Relaxed structures from a DFT study of the etch step (*O)2Si(OH)2 + HF(g) + H2O(g) → (*O)SiF(OH)2 + *OH + H2O(g) (HF breaking the Si-O back bond, with H2O as the proton's relay) on amorphous SiO2 with 4.1 OH per nm²

They can include metastable forms and reference structures, such as a clean host or a free molecule. Learned potentials proposed many of the starting structures, and made any amorphous part.

A slab (FH15O61Si29), relaxed in r2SCAN+rVV10 with the first 34 atoms held:
106
Lattice="12.0481 0 0 -0.1842 12.0409 0 0 0 25" pbc="T T F"
H 6.495 8.504 6
H 1.397 2.37 6.221
H 5.891 4.253 6.189
H 11.44 11.547 6.235
O 0.269 11.591 6.618
O 0.771 2.226 6.933
O 8.161 3.645 7.092
H 10.633 4.226 7.212
Si 6.606 3.958 7.436
Si 6.571 8.685 7.449
Si 0.771 0.764 7.654
O 7.192 10.182 7.744
H 2.94 4.14 7.884
Si 9.444 3.98 8.027
O 5.941 2.668 8.148
O 7.549 7.546 8.092
O 5.076 8.57 8.086
O 2.237 0.405 8.21
O 6.488 5.182 8.481
O 9.145 0.083 8.704
O 11.695 0.874 8.784
O 9.067 5.368 8.81
O 3.884 10.753 8.875
O 9.703 2.679 8.951
Si 7.654 6.183 8.968
Si 7.948 10.878 9.001
Si 3.326 0.06 9.347
Si 10.2 1.178 9.301
Si 4.285 9.267 9.312
O 8.806 9.659 9.647
O 2.968 8.441 9.835
O 6.863 11.426 10.101
O 5.329 9.28 10.562
O 2.308 11.819 10.685
Si 3.016 4.297 9.33
O 3.032 5.894 9.464
O 4.469 1.165 9.656
Si 5.36 2.512 9.658
O 4.39 3.751 9.992
O 1.809 3.602 10.152
O 7.302 6.415 10.535
Si 2.83 7.023 10.568
O 6.533 2.622 10.785
O 10.335 1.09 10.903
Si 9.202 9.467 11.216
O 1.388 6.79 11.259
O 11.729 3.272 11.525
O 10.676 10.009 11.509
O 4.126 7.026 11.587
Si 1.295 3.323 11.669
O 9.004 7.945 11.696
Si 7.1 11.457 11.716
O 9.04 3.166 11.76
Si 10.46 2.36 11.914
Si 4.959 8.42 11.916
Si 7.618 2.414 11.971
Si 7.662 7.078 11.963
Si 1.997 0.293 12.137
O 7.935 0.842 12.08
O 8.166 10.33 12.091
O 1.956 1.929 12.208
O 0.315 11.816 12.354
O 6.391 7.968 12.497
O 1.671 4.597 12.63
H 4.62 5.519 12.599
Si 1.144 6.143 12.741
O 5.859 11.258 12.73
H 5.522 4.256 12.798
O 3.956 9.257 12.85
Si 11.395 10.621 12.825
O 7.933 6.011 13.14
O 4.791 4.756 13.18
O 11.69 6.18 13.337
O 2.75 11.629 13.259
O 10.721 1.856 13.41
O 7.057 2.814 13.445
O 0.211 9.375 13.385
O 1.946 7.211 13.682
O 10.326 11.296 13.858
Si 3.354 10.29 13.956
Si 1.148 8.482 14.366
Si 5.96 11.26 14.39
Si 10.278 0.741 14.5
H 5.161 4.999 14.527
Si 8.313 6.345 14.706
O 9.706 7.169 14.733
Si 7.322 1.912 14.807
O 6.216 0.755 14.86
O 8.766 1.2 14.898
Si 11.212 6.596 14.87
O 2.28 9.505 14.882
O 4.556 10.693 14.934
H 7.205 9.473 15.025
O 7.214 10.438 14.955
O 7.204 7.34 15.361
O 0.147 7.78 15.421
O 8.634 4.988 15.513
F 5.498 5.094 15.468
H 6.369 6.905 15.582
O 11.229 0.771 15.801
H 7.999 4.284 15.757
O 11.315 5.333 15.864
H 10.453 4.909 15.993
O 7.115 2.921 16.067
H 6.289 3.433 16.069
H 11.197 1.529 16.387

A slab (FH15O61Si29), relaxed in r2SCAN+rVV10 with the first 34 atoms held:
106
Lattice="12.0481 0 0 -0.1842 12.0409 0 0 0 25" pbc="T T F"
H 6.495 8.504 6
H 1.397 2.37 6.221
H 5.891 4.253 6.189
H 11.44 11.547 6.235
O 0.269 11.591 6.618
O 0.771 2.226 6.933
O 8.161 3.645 7.092
H 10.633 4.226 7.212
Si 6.606 3.958 7.436
Si 6.571 8.685 7.449
Si 0.771 0.764 7.654
O 7.192 10.182 7.744
H 2.94 4.14 7.884
Si 9.444 3.98 8.027
O 5.941 2.668 8.148
O 7.549 7.546 8.092
O 5.076 8.57 8.086
O 2.237 0.405 8.21
O 6.488 5.182 8.481
O 9.145 0.083 8.704
O 11.695 0.874 8.784
O 9.067 5.368 8.81
O 3.884 10.753 8.875
O 9.703 2.679 8.951
Si 7.654 6.183 8.968
Si 7.948 10.878 9.001
Si 3.326 0.06 9.347
Si 10.2 1.178 9.301
Si 4.285 9.267 9.312
O 8.806 9.659 9.647
O 2.968 8.441 9.835
O 6.863 11.426 10.101
O 5.329 9.28 10.562
O 2.308 11.819 10.685
Si 3.023 4.299 9.333
O 3.031 5.894 9.467
O 4.477 1.16 9.661
Si 5.37 2.511 9.666
O 4.392 3.742 9.992
O 1.813 3.604 10.159
O 7.312 6.459 10.521
Si 2.854 7.023 10.579
O 6.562 2.614 10.781
O 10.336 1.069 10.899
Si 9.181 9.476 11.221
O 1.41 6.79 11.278
O 11.74 3.241 11.544
O 10.649 10.035 11.504
O 4.134 7.038 11.588
Si 1.31 3.315 11.676
O 9.001 7.968 11.745
Si 7.082 11.502 11.702
O 9.072 3.154 11.846
Si 10.488 2.307 11.928
Si 4.966 8.405 11.924
O 7.975 0.853 12.047
Si 7.605 2.42 12.009
Si 7.656 7.08 11.966
Si 2.005 0.29 12.138
O 8.122 10.335 12.11
O 1.975 1.925 12.215
O 0.311 11.829 12.341
O 6.409 7.978 12.52
O 1.669 4.583 12.648
Si 1.151 6.133 12.747
O 5.826 11.38 12.711
Si 11.414 10.619 12.805
O 3.992 9.267 12.873
O 7.957 5.948 13.055
O 11.674 6.172 13.312
O 0.246 9.373 13.328
O 2.738 11.611 13.263
O 10.76 1.79 13.418
O 7.075 2.785 13.488
H 9.369 3.914 13.578
O 1.915 7.19 13.731
O 10.348 11.243 13.876
H 7.722 10.131 13.993
Si 3.361 10.284 13.971
Si 1.132 8.487 14.363
Si 5.926 11.357 14.367
Si 10.273 0.697 14.515
O 9.379 4.284 14.471
Si 8.567 5.7 14.538
O 8.744 1.082 14.843
O 7.197 10.409 14.76
Si 7.357 1.945 14.888
Si 11.272 6.514 14.884
O 9.677 6.85 14.903
O 2.273 9.499 14.887
O 4.559 10.739 14.939
O 6.22 0.793 14.965
O 0.043 7.841 15.383
H 11.228 4.482 15.699
O 7.429 5.597 15.662
O 11.191 0.758 15.839
O 11.692 5.308 15.869
H 7.249 3.85 16.089
H 8.207 9.781 16.102
O 7.247 2.879 16.171
H 9.484 8.912 16.235
H 7.351 6.286 16.37
H 10.879 1.244 16.603
O 8.748 9.277 16.741
H 7.926 8.184 17.203
F 7.344 7.418 17.462

A slab (FH15O61Si29), relaxed in r2SCAN+rVV10 with the first 34 atoms held:
106
Lattice="12.0481 0 0 -0.1842 12.0409 0 0 0 25" pbc="T T F"
H 6.495 8.504 6
H 1.397 2.37 6.221
H 5.891 4.253 6.189
H 11.44 11.547 6.235
O 0.269 11.591 6.618
O 0.771 2.226 6.933
O 8.161 3.645 7.092
H 10.633 4.226 7.212
Si 6.606 3.958 7.436
Si 6.571 8.685 7.449
Si 0.771 0.764 7.654
O 7.192 10.182 7.744
H 2.94 4.14 7.884
Si 9.444 3.98 8.027
O 5.941 2.668 8.148
O 7.549 7.546 8.092
O 5.076 8.57 8.086
O 2.237 0.405 8.21
O 6.488 5.182 8.481
O 9.145 0.083 8.704
O 11.695 0.874 8.784
O 9.067 5.368 8.81
O 3.884 10.753 8.875
O 9.703 2.679 8.951
Si 7.654 6.183 8.968
Si 7.948 10.878 9.001
Si 3.326 0.06 9.347
Si 10.2 1.178 9.301
Si 4.285 9.267 9.312
O 8.806 9.659 9.647
O 2.968 8.441 9.835
O 6.863 11.426 10.101
O 5.329 9.28 10.562
O 2.308 11.819 10.685
Si 3.015 4.297 9.331
O 3.032 5.894 9.464
O 4.47 1.165 9.656
Si 5.359 2.512 9.658
O 4.388 3.75 9.992
O 1.807 3.603 10.153
O 7.299 6.422 10.532
Si 2.832 7.023 10.569
O 6.534 2.623 10.785
O 10.334 1.09 10.904
Si 9.202 9.468 11.215
O 1.391 6.79 11.261
O 11.73 3.27 11.532
O 10.677 10.01 11.505
O 4.128 7.025 11.587
Si 1.296 3.323 11.671
O 9.004 7.947 11.7
Si 7.099 11.458 11.715
O 9.04 3.166 11.762
Si 10.459 2.358 11.917
Si 4.96 8.42 11.917
Si 7.616 2.417 11.973
Si 7.661 7.08 11.962
Si 1.997 0.293 12.136
O 7.93 0.844 12.083
O 8.167 10.333 12.09
O 1.958 1.93 12.208
O 0.313 11.818 12.353
O 6.392 7.969 12.502
O 1.674 4.596 12.632
H 4.618 5.528 12.637
Si 1.144 6.142 12.742
O 5.856 11.254 12.727
H 5.559 4.294 12.84
O 3.952 9.256 12.848
Si 11.395 10.622 12.821
O 7.934 5.995 13.121
O 4.797 4.759 13.207
O 11.689 6.179 13.334
O 2.749 11.628 13.259
O 10.715 1.852 13.413
O 7.057 2.819 13.447
O 0.213 9.376 13.378
O 1.943 7.209 13.687
O 10.324 11.292 13.853
Si 3.35 10.287 13.955
Si 1.144 8.482 14.365
Si 5.952 11.264 14.386
Si 10.27 0.734 14.5
H 5.11 4.958 14.576
Si 8.324 6.282 14.693
O 9.697 7.137 14.736
Si 7.316 1.91 14.806
O 6.202 0.761 14.85
O 8.757 1.19 14.896
Si 11.213 6.59 14.869
O 2.276 9.504 14.882
O 4.554 10.688 14.933
H 7.208 9.492 15.029
O 7.214 10.455 14.957
O 8.682 4.896 15.437
O 7.192 7.209 15.398
O 0.136 7.785 15.417
F 5.423 5.018 15.528
H 6.375 6.741 15.62
H 8.038 4.223 15.745
O 11.217 0.759 15.805
O 11.341 5.333 15.868
H 10.497 4.864 15.961
O 7.113 2.907 16.076
H 6.29 3.425 16.079
H 11.161 1.498 16.412

A slab (FH15O61Si29), relaxed in r2SCAN+rVV10 with the first 34 atoms held:
106
Lattice="12.0481 0 0 -0.1842 12.0409 0 0 0 25" pbc="T T F"
H 6.495 8.504 6
H 1.397 2.37 6.221
H 5.891 4.253 6.189
H 11.44 11.547 6.235
O 0.269 11.591 6.618
O 0.771 2.226 6.933
O 8.161 3.645 7.092
H 10.633 4.226 7.212
Si 6.606 3.958 7.436
Si 6.571 8.685 7.449
Si 0.771 0.764 7.654
O 7.192 10.182 7.744
H 2.94 4.14 7.884
Si 9.444 3.98 8.027
O 5.941 2.668 8.148
O 7.549 7.546 8.092
O 5.076 8.57 8.086
O 2.237 0.405 8.21
O 6.488 5.182 8.481
O 9.145 0.083 8.704
O 11.695 0.874 8.784
O 9.067 5.368 8.81
O 3.884 10.753 8.875
O 9.703 2.679 8.951
Si 7.654 6.183 8.968
Si 7.948 10.878 9.001
Si 3.326 0.06 9.347
Si 10.2 1.178 9.301
Si 4.285 9.267 9.312
O 8.806 9.659 9.647
O 2.968 8.441 9.835
O 6.863 11.426 10.101
O 5.329 9.28 10.562
O 2.308 11.819 10.685
Si 3.013 4.3 9.333
O 3.023 5.895 9.467
O 4.473 1.16 9.658
Si 5.361 2.512 9.662
O 4.381 3.742 9.99
O 1.8 3.611 10.161
O 7.314 6.457 10.52
Si 2.855 7.024 10.58
O 6.54 2.607 10.782
O 10.345 1.095 10.901
Si 9.178 9.473 11.22
O 1.414 6.798 11.287
O 10.647 10.037 11.488
O 11.729 3.269 11.561
O 4.137 7.036 11.587
Si 1.297 3.325 11.678
O 9.006 7.966 11.748
Si 7.087 11.507 11.701
O 9.044 3.17 11.776
Si 10.456 2.353 11.928
Si 4.981 8.395 11.923
O 7.977 0.858 12.048
Si 7.61 2.432 11.985
Si 7.676 7.057 11.968
Si 2.005 0.3 12.133
O 8.119 10.333 12.112
O 1.971 1.934 12.213
O 0.311 11.84 12.337
O 6.42 7.949 12.523
O 1.674 4.588 12.654
O 5.831 11.39 12.717
Si 1.153 6.136 12.752
Si 11.424 10.617 12.78
O 4.014 9.265 12.879
O 8.013 5.904 13.03
O 11.675 6.184 13.312
O 0.274 9.375 13.282
O 2.743 11.617 13.254
O 10.735 1.793 13.405
O 7.061 2.763 13.474
O 1.915 7.188 13.746
O 10.36 11.224 13.865
H 7.703 10.112 13.995
Si 3.364 10.287 13.96
Si 1.135 8.501 14.346
Si 5.922 11.351 14.369
Si 10.289 0.682 14.487
Si 8.553 5.712 14.546
O 9.359 4.292 14.665
O 8.754 1.044 14.849
Si 7.375 1.901 14.835
O 7.191 10.404 14.765
Si 11.269 6.551 14.874
O 9.672 6.866 14.87
O 2.274 9.51 14.879
O 4.55 10.749 14.942
O 6.217 0.789 14.987
H 8.984 3.75 15.379
O 0.021 7.894 15.364
O 7.32 5.726 15.583
H 11.304 4.529 15.681
O 11.212 0.747 15.811
O 11.725 5.372 15.879
H 7.014 3.783 16.049
O 7.443 2.912 16.096
H 8.258 9.82 16.095
H 9.621 9.092 16.219
H 7.371 6.346 16.35
H 10.907 1.217 16.587
O 8.849 9.367 16.727
H 8.145 8.196 17.228
F 7.646 7.395 17.535

A slab (FH13O60Si29), relaxed in r2SCAN+rVV10 with the first 34 atoms held:
103
Lattice="12.0481 0 0 -0.1842 12.0409 0 0 0 25" pbc="T T F"
H 6.495 8.504 6
H 1.397 2.37 6.221
H 5.891 4.253 6.189
H 11.44 11.547 6.235
O 0.269 11.591 6.618
O 0.771 2.226 6.933
O 8.161 3.645 7.092
H 10.633 4.226 7.212
Si 6.606 3.958 7.436
Si 6.571 8.685 7.449
Si 0.771 0.764 7.654
O 7.192 10.182 7.744
H 2.94 4.14 7.884
Si 9.444 3.98 8.027
O 5.941 2.668 8.148
O 7.549 7.546 8.092
O 5.076 8.57 8.086
O 2.237 0.405 8.21
O 6.488 5.182 8.481
O 9.145 0.083 8.704
O 11.695 0.874 8.784
O 9.067 5.368 8.81
O 3.884 10.753 8.875
O 9.703 2.679 8.951
Si 7.654 6.183 8.968
Si 7.948 10.878 9.001
Si 3.326 0.06 9.347
Si 10.2 1.178 9.301
Si 4.285 9.267 9.312
O 8.806 9.659 9.647
O 2.968 8.441 9.835
O 6.863 11.426 10.101
O 5.329 9.28 10.562
O 2.308 11.819 10.685
Si 3.015 4.3 9.332
O 3.007 5.894 9.481
O 4.471 1.165 9.659
Si 5.361 2.515 9.663
O 4.388 3.751 9.987
O 1.81 3.586 10.149
O 7.281 6.485 10.494
Si 2.832 7.029 10.588
O 6.538 2.62 10.792
O 10.348 1.116 10.902
Si 9.177 9.467 11.225
O 1.381 6.794 11.283
O 11.727 3.308 11.534
O 10.659 9.987 11.524
O 4.111 7.049 11.599
Si 1.299 3.323 11.667
O 8.985 7.952 11.743
Si 7.099 11.508 11.709
O 9.046 3.222 11.77
Si 10.464 2.385 11.906
Si 7.64 7.068 11.946
Si 4.969 8.403 11.93
O 7.997 0.873 12.03
Si 7.617 2.436 11.985
Si 1.991 0.282 12.136
O 8.139 10.346 12.104
O 1.927 1.918 12.212
O 0.311 11.788 12.351
O 6.396 7.925 12.539
O 1.695 4.587 12.633
H 8.547 5.165 12.709
O 5.859 11.412 12.736
Si 1.16 6.13 12.759
Si 11.408 10.586 12.827
O 4.028 9.29 12.887
O 7.902 5.837 12.97
O 2.739 11.621 13.258
O 10.718 1.866 13.399
O 11.709 6.125 13.409
O 0.207 9.344 13.41
O 7.156 2.811 13.489
O 1.951 7.198 13.705
O 10.331 11.258 13.862
Si 3.38 10.307 13.976
Si 1.163 8.468 14.394
H 7.963 10.366 14.41
Si 5.952 11.374 14.399
Si 10.33 0.723 14.48
H 7.385 5.729 14.612
O 8.799 1.058 14.875
Si 7.43 1.933 14.86
O 2.299 9.503 14.883
O 7.132 10.395 14.891
O 4.554 10.802 14.948
O 6.249 0.844 14.958
Si 11.405 6.396 15.013
O 9.823 6.634 15.252
O 0.169 7.752 15.455
O 7.362 5.644 15.588
O 11.331 0.777 15.742
O 11.908 5.101 15.84
H 7.127 3.875 15.897
O 7.448 2.972 16.094
H 11.519 1.617 16.163
Si 8.739 6.08 16.325
H 11.29 4.8 16.521
H 8.881 3.977 17.03
O 9.378 4.805 17.116
F 8.455 7.218 17.367

A slab (FH13O60Si29), relaxed in r2SCAN+rVV10 with the first 34 atoms held:
103
Lattice="12.0481 0 0 -0.1842 12.0409 0 0 0 25" pbc="T T F"
H 6.495 8.504 6
H 1.397 2.37 6.221
H 5.891 4.253 6.189
H 11.44 11.547 6.235
O 0.269 11.591 6.618
O 0.771 2.226 6.933
O 8.161 3.645 7.092
H 10.633 4.226 7.212
Si 6.606 3.958 7.436
Si 6.571 8.685 7.449
Si 0.771 0.764 7.654
O 7.192 10.182 7.744
H 2.94 4.14 7.884
Si 9.444 3.98 8.027
O 5.941 2.668 8.148
O 7.549 7.546 8.092
O 5.076 8.57 8.086
O 2.237 0.405 8.21
O 6.488 5.182 8.481
O 9.145 0.083 8.704
O 11.695 0.874 8.784
O 9.067 5.368 8.81
O 3.884 10.753 8.875
O 9.703 2.679 8.951
Si 7.654 6.183 8.968
Si 7.948 10.878 9.001
Si 3.326 0.06 9.347
Si 10.2 1.178 9.301
Si 4.285 9.267 9.312
O 8.806 9.659 9.647
O 2.968 8.441 9.835
O 6.863 11.426 10.101
O 5.329 9.28 10.562
O 2.308 11.819 10.685
Si 3.02 4.301 9.33
O 3.017 5.896 9.465
O 4.469 1.166 9.661
Si 5.366 2.516 9.667
O 4.388 3.75 9.987
O 1.816 3.605 10.164
O 7.284 6.49 10.496
Si 2.84 7.024 10.575
O 6.53 2.624 10.804
O 10.356 1.09 10.901
Si 9.168 9.446 11.228
O 1.385 6.786 11.265
O 11.719 3.291 11.518
O 10.657 9.957 11.534
O 4.111 7.042 11.595
Si 1.283 3.32 11.667
Si 7.105 11.51 11.704
O 9.051 3.185 11.754
O 8.968 7.939 11.759
Si 10.455 2.368 11.899
Si 4.962 8.403 11.918
O 7.977 0.876 12.034
Si 7.618 2.451 11.996
Si 7.623 7.045 11.969
Si 1.992 0.281 12.136
O 8.151 10.355 12.106
O 1.916 1.916 12.217
O 0.323 11.758 12.357
O 6.388 7.963 12.527
O 1.643 4.584 12.659
Si 1.146 6.142 12.739
O 5.862 11.386 12.734
Si 11.409 10.564 12.827
O 3.996 9.285 12.863
O 7.857 5.807 12.971
O 2.749 11.634 13.267
O 10.748 1.845 13.391
O 11.685 6.195 13.368
O 0.207 9.32 13.424
O 7.143 2.794 13.507
O 1.964 7.187 13.69
H 7.314 5.825 13.765
O 10.352 11.24 13.883
Si 3.381 10.304 13.96
Si 1.192 8.457 14.387
H 7.975 10.405 14.395
Si 5.951 11.35 14.386
Si 10.32 0.724 14.466
O 8.77 0.99 14.816
Si 7.419 1.914 14.868
Si 11.223 6.609 14.889
O 9.744 7.236 14.946
O 2.308 9.504 14.886
O 7.13 10.32 14.854
O 4.569 10.751 14.943
O 6.255 0.796 14.976
H 6.955 8.431 15.177
O 7.103 7.488 15.367
O 0.224 7.727 15.469
O 11.29 0.966 15.739
O 11.155 5.291 15.848
H 11.878 4.66 15.878
Si 8.508 7.033 15.987
H 7.521 3.814 16.125
O 7.399 2.854 16.158
O 8.366 5.449 16.343
H 9.235 5.026 16.419
H 11.188 0.413 16.516
F 8.866 7.867 17.28

A slab (FH13O60Si29), relaxed in r2SCAN+rVV10 with the first 34 atoms held:
103
Lattice="12.0481 0 0 -0.1842 12.0409 0 0 0 25" pbc="T T F"
H 6.495 8.504 6
H 1.397 2.37 6.221
H 5.891 4.253 6.189
H 11.44 11.547 6.235
O 0.269 11.591 6.618
O 0.771 2.226 6.933
O 8.161 3.645 7.092
H 10.633 4.226 7.212
Si 6.606 3.958 7.436
Si 6.571 8.685 7.449
Si 0.771 0.764 7.654
O 7.192 10.182 7.744
H 2.94 4.14 7.884
Si 9.444 3.98 8.027
O 5.941 2.668 8.148
O 7.549 7.546 8.092
O 5.076 8.57 8.086
O 2.237 0.405 8.21
O 6.488 5.182 8.481
O 9.145 0.083 8.704
O 11.695 0.874 8.784
O 9.067 5.368 8.81
O 3.884 10.753 8.875
O 9.703 2.679 8.951
Si 7.654 6.183 8.968
Si 7.948 10.878 9.001
Si 3.326 0.06 9.347
Si 10.2 1.178 9.301
Si 4.285 9.267 9.312
O 8.806 9.659 9.647
O 2.968 8.441 9.835
O 6.863 11.426 10.101
O 5.329 9.28 10.562
O 2.308 11.819 10.685
Si 3.021 4.299 9.33
O 3.005 5.894 9.469
O 4.469 1.167 9.663
Si 5.367 2.517 9.666
O 4.391 3.753 9.987
O 1.82 3.591 10.161
O 7.272 6.493 10.494
Si 2.844 7.025 10.579
O 6.538 2.629 10.796
O 10.365 1.09 10.901
Si 9.175 9.467 11.225
O 1.394 6.789 11.282
O 11.738 3.282 11.537
O 10.661 9.993 11.52
O 4.118 7.039 11.592
Si 1.303 3.31 11.67
O 8.992 7.959 11.749
Si 7.105 11.518 11.704
O 9.066 3.187 11.754
Si 10.466 2.364 11.904
Si 4.984 8.39 11.92
O 7.987 0.881 12.02
Si 7.627 2.457 11.986
Si 7.659 7.043 11.956
Si 2.006 0.278 12.14
O 8.151 10.363 12.108
O 1.945 1.912 12.224
O 0.33 11.777 12.37
O 6.412 7.941 12.519
O 1.68 4.574 12.654
Si 1.163 6.122 12.747
O 5.864 11.407 12.74
Si 11.415 10.578 12.82
O 7.97 5.803 12.924
O 4.027 9.268 12.88
O 2.76 11.614 13.261
O 10.745 1.84 13.399
O 11.7 6.134 13.378
O 0.214 9.323 13.393
O 7.148 2.793 13.495
H 8.687 5.942 13.553
O 1.95 7.175 13.717
O 10.358 11.236 13.887
Si 3.391 10.287 13.963
Si 1.173 8.46 14.378
H 7.984 10.471 14.39
Si 5.945 11.378 14.392
Si 10.317 0.72 14.472
O 8.761 0.976 14.81
Si 7.427 1.925 14.856
Si 11.245 6.544 14.901
O 9.694 7.009 14.874
O 2.302 9.494 14.88
O 7.148 10.376 14.864
O 4.571 10.757 14.949
O 6.242 0.826 14.983
O 0.161 7.752 15.442
H 7.104 8.627 15.355
O 7.194 7.686 15.591
O 11.275 0.958 15.754
O 11.25 5.271 15.911
O 7.476 2.887 16.133
H 7.425 3.85 16.064
H 0.003 4.772 16.08
Si 8.571 7.063 16.079
H 11.174 0.396 16.523
O 8.276 5.544 16.579
H 9.071 5.047 16.808
F 9.254 7.9 17.236

A slab (FH13O60Si29), relaxed in r2SCAN+rVV10 with the first 34 atoms held:
103
Lattice="12.0481 0 0 -0.1842 12.0409 0 0 0 25" pbc="T T F"
H 6.495 8.504 6
H 1.397 2.37 6.221
H 5.891 4.253 6.189
H 11.44 11.547 6.236
O 0.269 11.59 6.618
O 0.771 2.226 6.933
O 8.161 3.645 7.092
H 10.634 4.226 7.212
Si 6.606 3.958 7.436
Si 6.571 8.685 7.449
Si 0.771 0.764 7.654
O 7.192 10.182 7.744
H 2.94 4.14 7.884
Si 9.444 3.98 8.027
O 5.941 2.668 8.148
O 7.549 7.546 8.092
O 5.076 8.57 8.086
O 2.237 0.405 8.21
O 6.488 5.182 8.481
O 9.145 0.083 8.704
O 11.695 0.874 8.784
O 9.067 5.368 8.81
O 3.884 10.753 8.875
O 9.703 2.679 8.951
Si 7.654 6.183 8.968
Si 7.948 10.878 9
Si 3.326 0.06 9.346
Si 10.2 1.178 9.301
Si 4.285 9.267 9.312
O 8.806 9.659 9.647
O 2.968 8.441 9.835
O 6.863 11.426 10.101
O 5.329 9.28 10.562
O 2.308 11.819 10.685
Si 3.01 4.298 9.331
O 3.009 5.894 9.463
O 4.472 1.165 9.661
Si 5.365 2.518 9.671
O 4.38 3.748 9.988
O 1.8 3.604 10.159
O 7.306 6.462 10.519
Si 2.847 7.022 10.576
O 6.524 2.643 10.818
O 10.334 1.087 10.902
Si 9.197 9.469 11.215
O 1.409 6.787 11.292
O 11.713 3.278 11.535
O 10.7 9.925 11.508
O 4.131 7.036 11.58
Si 1.279 3.315 11.669
Si 7.102 11.475 11.716
O 9.041 3.164 11.808
O 8.977 7.954 11.778
Si 10.455 2.346 11.926
Si 4.931 8.423 11.914
Si 7.597 2.435 12.023
Si 7.598 7.091 11.964
Si 2.001 0.284 12.136
O 7.923 0.862 12.056
O 8.199 10.368 12.087
O 1.927 1.917 12.211
O 0.335 11.754 12.331
O 6.38 8.028 12.502
O 1.668 4.57 12.656
O 5.876 11.259 12.745
Si 1.184 6.127 12.764
O 3.927 9.278 12.834
Si 11.446 10.545 12.806
O 7.815 5.996 13.123
O 2.754 11.649 13.276
O 10.774 1.797 13.399
O 11.716 6.174 13.363
O 0.269 9.293 13.356
O 7.109 2.787 13.537
H 9.588 7.792 13.54
O 1.993 7.165 13.73
O 10.399 11.197 13.865
Si 3.371 10.307 13.959
H 5.655 4.346 14.212
Si 1.219 8.457 14.38
Si 5.984 11.255 14.407
Si 10.324 0.663 14.462
O 9.756 7.598 14.474
O 5.675 5.244 14.559
Si 7.126 5.937 14.608
O 8.78 0.982 14.778
Si 11.122 6.8 14.763
O 6.246 0.727 14.924
Si 7.406 1.84 14.883
H 7.194 9.43 14.923
O 2.302 9.519 14.9
O 4.573 10.687 14.937
O 7.225 10.393 14.952
F 6.861 7.414 15.129
O 0.202 7.77 15.447
O 8.077 5.17 15.659
O 11.265 0.891 15.76
H 9.031 5.36 15.756
O 10.704 5.634 15.82
O 7.311 2.721 16.206
H 7.605 3.652 16.158
H 11.369 5.117 16.28
H 11.216 0.26 16.479

A slab (FH13O60Si29), relaxed in r2SCAN+rVV10 with the first 34 atoms held:
103
Lattice="12.0481 0 0 -0.1842 12.0409 0 0 0 25" pbc="T T F"
H 6.495 8.504 6
H 1.397 2.37 6.221
H 5.891 4.253 6.189
H 11.44 11.547 6.235
O 0.269 11.591 6.618
O 0.771 2.226 6.933
O 8.161 3.645 7.092
H 10.633 4.226 7.212
Si 6.606 3.958 7.436
Si 6.571 8.685 7.449
Si 0.771 0.764 7.654
O 7.192 10.182 7.744
H 2.94 4.14 7.884
Si 9.444 3.98 8.027
O 5.941 2.668 8.148
O 7.549 7.546 8.092
O 5.076 8.57 8.086
O 2.237 0.405 8.21
O 6.488 5.182 8.481
O 9.145 0.083 8.704
O 11.695 0.874 8.784
O 9.067 5.368 8.81
O 3.884 10.753 8.875
O 9.703 2.679 8.951
Si 7.654 6.183 8.968
Si 7.948 10.878 9.001
Si 3.326 0.06 9.347
Si 10.2 1.178 9.301
Si 4.285 9.267 9.312
O 8.806 9.659 9.647
O 2.968 8.441 9.835
O 6.863 11.426 10.101
O 5.329 9.28 10.562
O 2.308 11.819 10.685
Si 3.019 4.3 9.333
O 3.027 5.895 9.472
O 4.471 1.164 9.659
Si 5.366 2.512 9.668
O 4.388 3.746 9.992
O 1.811 3.608 10.163
O 7.275 6.43 10.521
Si 2.84 7.024 10.581
O 6.523 2.61 10.82
O 10.33 1.077 10.901
Si 9.195 9.443 11.214
O 1.394 6.794 11.275
O 11.713 3.269 11.514
O 10.686 9.94 11.513
O 4.121 7.039 11.6
Si 1.276 3.323 11.668
O 8.978 7.919 11.682
Si 7.109 11.461 11.713
O 9.042 3.163 11.761
Si 10.453 2.347 11.907
Si 4.942 8.424 11.914
Si 7.616 2.421 12.005
Si 7.624 7.082 11.952
Si 1.984 0.288 12.131
O 7.939 0.843 12.088
O 8.179 10.333 12.09
O 1.927 1.924 12.213
O 0.307 11.782 12.32
O 6.385 8.008 12.505
O 1.63 4.588 12.653
Si 1.124 6.146 12.748
O 5.863 11.275 12.73
Si 11.434 10.558 12.804
O 3.952 9.279 12.852
O 7.785 5.974 13.115
O 11.656 6.235 13.317
O 2.721 11.631 13.273
O 10.738 1.814 13.391
O 0.286 9.338 13.362
O 7.175 2.786 13.532
O 1.96 7.164 13.716
O 10.388 11.216 13.874
H 5.076 5.445 13.97
Si 3.348 10.298 13.961
Si 1.19 8.453 14.385
Si 5.959 11.258 14.383
Si 10.359 0.677 14.48
O 9.749 7.655 14.47
Si 7.168 5.988 14.62
O 5.695 5.326 14.694
Si 7.431 1.833 14.841
Si 11.084 6.772 14.773
H 7.142 9.421 14.828
O 6.27 0.731 14.914
O 8.843 1.065 14.906
O 2.308 9.487 14.908
O 7.192 10.38 14.929
O 4.545 10.729 14.934
F 7.068 7.495 15.141
H 9.573 8.375 15.082
O 0.166 7.772 15.436
O 8.121 5.223 15.673
O 11.347 0.745 15.756
H 9.856 5.334 15.849
O 10.808 5.535 15.757
H 7.831 4.32 15.937
O 7.311 2.775 16.178
H 11.364 1.549 16.277
H 6.428 2.842 16.554
